Relaxed structures: In0.125Ga0.875N/In0.375Ga0.625N on In0.125Ga0.875N(10−10)

Each layer is strained to the substrate's lattice, and an alloy is one quasirandom cell.

Bulk In0.125Ga0.875N, strained in its (10-10) plane (In0.125Ga0.875N), relaxed in r2SCAN+rVV10:
{"group": "Cm", "cell": {"a": 11.181, "b": 6.454, "c": 10.496, "beta": 90.0}, "sites": [["Ga", "2a", 0.1646, 0, 0.6285], ["Ga", "2a", 0.1657, 0.5, 0.124], ["Ga", "2a", 0.1671, 0.5, 0.6238], ["Ga", "2a", 0.3325, 0.5, 0.8749], ["Ga", "2a", 0.3346, 0.5, 0.3723], ["Ga", "2a", 0.3349, 0, 0.8713], ["Ga", "4b", 0.0822, 0.2508, 0.3777], ["Ga", "4b", 0.0828, 0.2535, 0.8717], ["Ga", "4b", 0.4166, 0.2533, 0.6286], ["Ga", "4b", 0.418, 0.2509, 0.1202], ["In", "2a", 0.1655, 0, 0.1226], ["In", "2a", 0.3363, 0, 0.3793], ["N", "2a", 0.1574, 0, 0.3236], ["N", "2a", 0.1657, 0, 0.8159], ["N", "2a", 0.1664, 0.5, 0.3134], ["N", "2a", 0.1677, 0.5, 0.8099], ["N", "2a", 0.3322, 0.5, 0.0618], ["N", "2a", 0.3333, 0, 0.5811], ["N", "2a", 0.3335, 0.5, 0.5611], ["N", "2a", 0.3434, 0, 0.0575], ["N", "4b", 0.0791, 0.2665, 0.0558], ["N", "4b", 0.0822, 0.2509, 0.5653], ["N", "4b", 0.4165, 0.2529, 0.8139], ["N", "4b", 0.4223, 0.2646, 0.3063]]}

A superlattice of the two layers (48 Ga, 16 In and 64 N atoms), relaxed in r2SCAN:
128
Lattice="10.496 0 0 0 6.454 0 0 0 22.921" pbc="T T T"
N 0.571 1.722 0.802
N 0.621 4.732 0.824
Ga 3.959 1.62 0.863
N 5.924 1.621 0.879
Ga 9.126 1.655 0.932
Ga 3.924 4.83 0.9
Ga 9.178 4.791 0.961
N 5.867 4.835 1.054
N 3.369 0.013 1.719
In 1.263 0.014 1.813
Ga 1.298 3.216 1.814
N 3.275 3.212 1.837
N 8.563 6.45 1.843
Ga 6.586 0.013 1.853
Ga 6.533 3.213 1.89
N 8.493 3.224 1.906
In 3.96 0.002 3.726
N 6.081 0.012 3.736
Ga 9.135 0 3.732
N 0.644 3.223 3.691
Ga 3.894 3.222 3.728
N 5.874 3.214 3.744
Ga 9.176 3.223 3.724
N 0.598 0 3.817
N 8.53 1.628 4.641
N 8.528 4.824 4.635
Ga 1.256 1.618 4.667
Ga 6.582 1.634 4.672
N 3.207 1.703 4.72
N 3.21 4.748 4.713
Ga 1.257 4.833 4.661
Ga 6.579 4.82 4.654
N 0.582 1.508 6.477
Ga 3.948 1.609 6.515
N 5.916 1.61 6.52
Ga 9.141 1.59 6.485
Ga 3.949 4.845 6.512
N 5.917 4.844 6.511
N 0.581 4.945 6.472
Ga 9.139 4.863 6.482
N 3.379 3.228 7.365
Ga 6.58 3.227 7.436
N 8.553 3.226 7.393
N 8.488 6.453 7.401
Ga 6.534 0 7.455
In 1.267 3.228 7.464
Ga 1.295 6.453 7.454
N 3.279 6.453 7.47
Ga 9.18 0.001 9.22
N 0.653 0 9.339
N 5.869 0.003 9.315
N 6.071 3.225 9.322
Ga 9.135 3.225 9.267
Ga 3.904 0.001 9.355
In 3.96 3.226 9.374
N 0.602 3.226 9.48
N 8.493 1.584 10.099
N 8.494 4.869 10.092
Ga 6.557 4.866 10.239
Ga 1.296 1.604 10.318
Ga 6.557 1.59 10.256
Ga 1.296 4.849 10.315
N 3.242 1.516 10.372
N 3.239 4.939 10.367
N 5.936 1.605 12.15
In 9.132 1.612 12.122
In 9.135 4.839 12.11
N 5.932 4.855 12.11
Ga 3.973 1.606 12.183
N 0.749 1.72 12.165
N 0.75 4.731 12.162
Ga 3.971 4.852 12.174
N 3.429 0.001 13.072
N 8.335 3.228 13.149
Ga 6.438 3.251 13.131
Ga 6.538 6.434 13.144
Ga 1.429 3.226 13.158
N 3.38 3.23 13.174
In 1.323 6.451 13.21
N 8.484 6.449 13.308
In 9.242 3.246 15.026
N 5.83 3.342 15.001
N 6.007 6.358 14.996
N 0.876 3.228 15.072
Ga 3.894 3.249 15.113
In 3.925 6.438 15.108
Ga 9.174 6.438 15.126
N 0.661 6.441 15.231
Ga 6.537 4.842 16.042
N 8.459 4.907 16.049
N 8.624 1.544 16.06
Ga 1.35 1.609 16.108
In 6.527 1.638 16.065
Ga 1.346 4.838 16.119
N 3.302 1.706 16.163
N 3.273 4.751 16.181
N 0.792 1.505 17.96
Ga 3.947 1.619 18.02
Ga 3.988 4.838 17.997
N 5.948 4.836 17.98
In 9.114 4.858 18.042
N 0.737 4.951 17.952
N 5.887 1.625 18.101
In 9.173 1.59 18.072
N 3.418 3.242 18.888
Ga 6.434 0.01 19.03
In 1.318 3.239 19.018
Ga 6.536 3.22 19.027
Ga 1.422 6.444 18.974
N 3.369 6.443 19.005
N 8.332 -0.001 19.122
N 8.482 3.225 19.226
Ga 3.871 0.015 20.947
N 5.817 0.101 20.894
N 6.003 3.141 20.876
In 3.913 3.212 20.924
N 0.846 6.449 20.88
In 9.217 0.012 21.008
N 0.641 3.216 21.031
Ga 9.163 3.212 21.053
Ga 1.299 1.612 21.922
Ga 6.544 1.617 21.906
Ga 1.303 4.83 21.924
N 3.228 1.528 21.983
N 8.472 1.696 22.043
N 3.259 4.924 21.979
In 6.535 4.86 21.953
N 8.632 4.749 22.058
